Relaxed structures: amorphous SiO2/HfO2 with an oxide layer of 75% Yb and 25% Nd

Each slab has the added oxide between SiO2 below and HfO2 above. Learned potentials melted, quenched and relaxed it. DFT then relaxed only its middle, for up to 12 steps.

A slab (Hf24Nd2O108Si24Yb6), relaxed in r2SCAN:
164
Lattice="10.5 0 0 0 10.5 0 0 0 29" pbc="T T F"
O 7.371 4.934 5.248
O 4.651 5.591 5.22
O 6.246 7.569 5.434
O 1.428 1.684 5.495
O 9.384 2.866 5.49
O 2.756 3.813 5.456
Si 6.162 5.963 5.737
O 9.777 0.232 5.759
O 4.251 1.66 5.922
Si 3.29 5.213 6.039
Si 10.389 1.69 6.063
Si 2.782 2.344 6.144
O 6.855 2.518 6.1
Si 8.045 3.649 6.076
O 2.093 6.323 6.051
O 6.211 10.37 6.061
O 8.3 8.687 6.208
O 0.492 8.458 6.398
Si 6.706 8.83 6.38
Si 5.757 1.38 6.535
Si 9.676 9.382 6.643
Si 1.117 7.121 7.089
O 6.214 5.723 7.342
O 8.59 4.231 7.516
O 3.717 4.89 7.569
O 10.267 6.33 7.575
O 10.495 1.789 7.695
O 2.528 2.356 7.763
O 6.161 8.542 7.877
O 5.701 1.542 8.148
O 9.468 9.701 8.214
Si 9.78 4.975 8.341
O 0.676 4.146 8.38
Si 5.046 5.304 8.374
O 2.06 7.514 8.361
Si 1.121 2.605 8.537
O 1.242 9.923 9.136
Si 10.314 0.136 9.245
O 5.216 3.87 9.181
O 5.005 6.635 9.33
Si 5.884 8.037 9.388
Si 5.123 2.232 9.529
Si 1.66 8.426 9.646
O 3.918 1.098 9.948
O 0.879 1.872 9.919
O 9.495 5.395 9.872
O 5.14 9.31 10.013
O 0.399 7.636 10.27
O 7.191 7.792 10.322
O 9.588 0.514 10.613
O 2.849 8.819 10.656
Si 3.959 10.134 10.727
O 6.116 2.097 10.795
Si 0.124 6.117 10.808
O 1.523 5.364 10.912
O 3.158 3.386 11.224
Si 0.054 1.676 11.447
O 9.768 2.956 11.901
Si 2.63 4.71 11.942
Si 7.434 8.067 11.929
O 8.97 8.537 12.233
Si 6.318 2.625 12.325
O 3.653 5.956 12.348
O 10.045 6.227 12.319
O 6.395 9.284 12.32
O 3.873 10.382 12.312
O 1.162 1.105 12.404
O 7.159 3.999 12.418
O 7.124 6.804 12.849
Yb 3.071 1.944 12.876
O 1.105 8.326 12.914
O 7.018 1.337 13.073
O 4.985 3.062 13.125
Si 10.138 7.752 13.059
Yb 3.139 7.944 13.135
O 2.025 4.143 13.373
Yb 5.607 5.344 13.437
Si 6.545 10.332 13.534
Nd 9.059 4.313 13.603
O 4.979 7.433 14.44
O 7.777 9.8 14.445
O 5.36 0.147 14.639
O 9.755 7.34 14.589
O 7.178 5.231 14.977
O 2.37 6.953 14.971
O 3.072 2.087 15.152
O 8.661 2.784 15.278
Yb 2.495 4.154 15.426
O 4.489 4.926 15.42
Nd 7.558 7.609 15.529
Yb 7.532 0.977 15.82
O 0.307 4.561 15.895
Hf 4.054 7.038 16.094
Hf 4.234 0.843 16.172
O 5.812 2.317 16.277
Yb 0.556 6.729 16.25
O 3.774 9.163 16.385
Hf 6.214 4.311 16.516
O 6.997 9.468 16.887
Hf 9.593 3.311 16.971
O 5.789 6.387 17.091
O 8.915 1.313 17.321
O 2.413 5.685 17.256
O 9.202 7.049 17.278
O 2.413 0.672 17.482
O 8.213 4.564 17.562
O 5.118 0.617 18.124
O 1.501 7.925 18.224
Hf 2.909 9.344 18.241
O 5.367 4.151 18.345
O 0.181 2.671 18.617
Hf 6.218 9.282 18.599
O 4.453 8.044 18.693
Hf 8.658 6.183 19
O 7.114 7.57 19.099
Hf 5.467 6.124 19.164
Hf 1.9 6.19 19.159
Hf 8.881 1.23 19.298
Hf 1.81 1.555 19.268
Hf 5.354 2.317 19.322
O 7.322 2.463 19.396
O 3.376 2.695 19.425
O 0.069 5.539 19.557
O 7.393 10.357 19.733
O 0.158 0.247 19.76
O 7.121 5.221 19.835
O 3.631 5.528 19.799
O 3.23 10.421 19.828
O 1.866 1.318 21.378
O 5.36 1.316 21.372
O 8.869 1.319 21.37
O 1.866 6.566 21.375
O 5.364 6.567 21.375
O 8.867 6.57 21.372
O 1.864 4.045 21.568
O 5.361 4.046 21.564
O 8.863 4.048 21.565
O 1.867 9.293 21.566
O 5.362 9.296 21.57
O 8.866 9.299 21.566
Hf 0.113 5.164 21.858
Hf 3.613 5.165 21.859
Hf 7.113 5.165 21.858
Hf 0.117 10.415 21.859
Hf 3.614 10.414 21.863
Hf 7.114 10.413 21.857
Hf 1.864 2.58 22.96
Hf 5.362 2.579 22.953
Hf 8.864 2.578 22.953
Hf 1.864 7.829 22.957
Hf 5.364 7.828 22.958
Hf 8.865 7.831 22.954
O 0.114 1.29 23.33
O 3.615 1.291 23.332
O 7.115 1.289 23.323
O 0.115 6.541 23.326
O 3.614 6.54 23.33
O 7.115 6.54 23.326
O 0.111 3.731 23.383
O 3.614 3.732 23.386
O 7.111 3.729 23.379
O 0.115 8.983 23.384
O 3.613 8.981 23.39
O 7.114 8.981 23.383

A slab (Hf24Nd2O108Si24Yb6), relaxed in r2SCAN:
164
Lattice="10.5 0 0 0 10.5 0 0 0 29" pbc="T T F"
O 0.847 8.879 5.021
O 0.932 1.259 5.236
O 0.265 6.257 5.348
O 2.784 7.264 5.363
Si 1.23 7.497 5.791
O 1.045 3.868 5.941
Si 0.783 10.255 5.872
O 8.918 4.305 6.01
O 5.348 8.243 5.973
O 4.71 5.647 6.101
Si 4.135 7.156 6.22
Si 10.377 4.962 6.254
Si 1.398 2.364 6.365
O 9.794 10.191 6.468
O 8.168 1.87 6.591
O 2.973 2.084 6.667
O 4.761 0.127 6.757
O 6.418 3.913 6.788
O 2.071 10.156 6.89
Si 7.937 3.423 6.965
Si 5.804 9.42 7.041
O 7.31 9.97 6.973
Si 8.584 0.428 7.215
Si 3.33 0.616 7.296
Si 5.347 4.935 7.416
O 1.03 7.616 7.42
O 0.608 2.029 7.746
O 10.328 5.417 7.817
O 3.703 7.353 7.779
O 4.253 4.157 8.325
O 5.888 6.121 8.438
O 8.192 3.64 8.538
O 5.713 8.797 8.545
Si 0.256 6.779 8.585
O 9.165 0.664 8.737
Si 4.938 7.411 8.835
O 3.46 0.611 8.904
Si 10.339 1.747 9.2
O 9.935 7.82 9.474
O 1.393 6.17 9.651
Si 4.662 3.62 9.768
O 6.19 3.611 9.919
O 1.109 1.279 10.094
Si 7.906 3.27 10.106
Si 2.414 0.296 10.219
O 9.623 2.805 10.235
O 1.672 9.299 10.184
O 4.519 7.459 10.356
Si 0.34 8.514 10.684
O 3.54 3.381 10.769
O 7.455 1.878 10.901
O 8.125 4.644 11.091
Si 1.538 5.948 11.267
O 9.69 9.477 11.313
O 3.048 0.632 11.65
O 7.858 7.379 11.734
O 0.965 4.534 11.784
Si 4.473 6.837 11.844
O 0.716 7.323 11.773
O 5.745 5.768 11.94
O 3.061 6.03 11.871
Si 7.375 5.8 12.018
Si 8.429 8.861 12.171
O 7.282 10.02 12.231
Si 7.154 1.245 12.358
Yb 2.318 2.682 12.359
Yb 9.704 3.65 12.754
O 5.669 1.342 12.922
O 4.6 7.94 12.973
O 0.473 2.046 13.148
O 8.345 1.809 13.319
O 8 5.36 13.436
Yb 5.023 9.928 13.546
O 9.152 8.741 13.618
Yb 9.848 0.407 14.135
O 3.026 3.372 14.25
O 0.04 4.986 14.348
Yb 9.068 6.813 14.557
O 3.473 9.841 15.09
O 2.389 6.343 15.213
O 6.22 9.77 15.235
Yb 4.093 4.885 15.394
O 0.909 0.482 15.471
Si 0.99 5.518 15.533
Nd 2.883 1.643 15.787
O 7.672 7.566 15.798
O 8.755 10.124 15.938
Hf 3.237 8.155 16.043
O 0.049 6.74 16.121
O 4.823 6.935 16.066
Si 7.45 9.147 16.056
O 4.912 3.233 16.244
O 1.322 4.464 16.733
O 1.768 8.35 17.47
Nd 0.102 10.46 17.513
O 6.887 9.037 17.666
O 1.553 1.882 17.759
O 9.373 1.955 17.845
O 6.623 5.091 17.847
O 4.057 5.204 17.814
O 4.252 8.725 17.849
O 4.086 1.399 17.917
O 6.633 1.61 17.964
O 9.577 5.16 18.047
Hf 5.504 6.773 18.017
O 9.49 8.498 18.011
Hf 5.527 3.329 18.116
Hf 0.192 3.398 18.2
Hf 0.12 6.947 18.168
Hf 5.539 10.458 18.354
Hf 2.756 1.597 19.402
Hf 8.128 1.68 19.436
Hf 8.073 5.174 19.426
O 1.74 6.74 19.403
O 7.01 7.014 19.403
Hf 2.849 8.645 19.376
O 1.769 10.309 19.387
Hf 2.978 5.129 19.497
Hf 8.156 8.746 19.474
O 7.031 3.431 19.646
O 1.711 3.573 19.55
O 4.258 3.369 19.8
O 4.305 6.886 19.801
O 6.903 10.393 19.799
O 9.529 3.397 19.93
O 9.488 6.894 19.939
O 4.225 10.327 19.92
O 9.415 10.457 19.85
O 3.102 1.656 21.53
O 8.35 1.654 21.527
O 3.097 5.148 21.533
O 8.347 5.148 21.534
O 3.101 8.647 21.534
O 8.349 8.645 21.532
O 5.626 1.649 21.722
O 0.375 1.651 21.727
O 0.373 5.15 21.736
O 5.624 5.148 21.73
O 0.375 8.647 21.73
O 5.625 8.648 21.727
Hf 4.509 3.398 22.015
Hf 9.76 3.399 22.02
Hf 4.51 6.897 22.017
Hf 9.76 6.899 22.023
Hf 4.513 10.399 22.016
Hf 9.763 10.399 22.014
Hf 1.847 1.65 23.114
Hf 7.097 1.65 23.111
Hf 1.846 5.148 23.119
Hf 7.095 5.147 23.117
Hf 1.846 8.647 23.118
Hf 7.095 8.647 23.115
O 0.697 3.397 23.546
O 3.138 3.398 23.489
O 5.948 3.397 23.54
O 8.389 3.398 23.491
O 3.137 6.898 23.488
O 5.947 6.899 23.543
O 8.387 6.899 23.493
O 0.7 10.4 23.541
O 3.14 10.401 23.486
O 5.95 10.401 23.54
O 8.389 10.401 23.481
O 0.697 6.901 23.55
